Relaxed structures: CH on ZrNBr

In the stack, the two sheets are strained by up to about 3% to share a cell.

The stack (Br8C18H18N8Zr8), relaxed in r2SCAN+rVV10:
60
Lattice="7.4335 0 0 -3.7168 6.4376 0 0 0 26.0173" pbc="T T F"
Br 1.858 1.073 7.048
Br 5.575 1.073 7.048
Br 0 4.292 7.048
Br 3.717 4.292 7.048
Zr 0 0 9.003
Zr 3.717 0 9.003
Zr -1.858 3.219 9.003
Zr 1.858 3.219 9.003
N 0 2.146 9.423
N 3.717 2.146 9.423
N -1.858 5.365 9.423
N 1.858 5.365 9.423
N 0 0 11.134
N 3.717 0 11.134
N -1.858 3.219 11.134
N 1.858 3.219 11.134
Zr 0 2.146 11.55
Zr 3.717 2.146 11.55
Zr -1.858 5.365 11.55
Zr 1.858 5.365 11.55
Br 1.857 1.072 13.515
Br 5.576 1.071 13.513
Br 0.001 4.293 13.515
Br 3.716 4.294 13.513
H 0.308 1.601 16.339
H 2.791 1.602 16.342
H 5.264 1.604 16.346
H -0.932 3.745 16.343
H 1.55 3.745 16.338
H 4.029 3.743 16.346
H -2.168 5.891 16.339
H 0.31 5.894 16.339
H 2.788 5.892 16.339
C 0.31 1.601 17.446
C 2.789 1.601 17.448
C -0.93 3.746 17.449
C 1.549 3.746 17.446
C -2.168 5.892 17.446
C 0.31 5.893 17.446
C 2.788 5.892 17.445
C 5.265 1.601 17.451
C 4.027 3.746 17.451
C 0.31 0.17 17.913
C 2.788 0.17 17.914
C 5.266 0.17 17.915
C -0.929 2.316 17.917
C 1.549 2.316 17.914
C 4.027 2.315 17.919
C -2.168 4.462 17.917
C 0.31 4.462 17.913
C 2.788 4.462 17.915
H 0.31 0.17 19.02
H 2.788 0.169 19.021
H 5.266 0.168 19.021
H -0.927 2.316 19.023
H 1.548 2.316 19.021
H 4.026 2.315 19.026
H -2.167 4.463 19.023
H 0.311 4.462 19.02
H 2.786 4.463 19.021
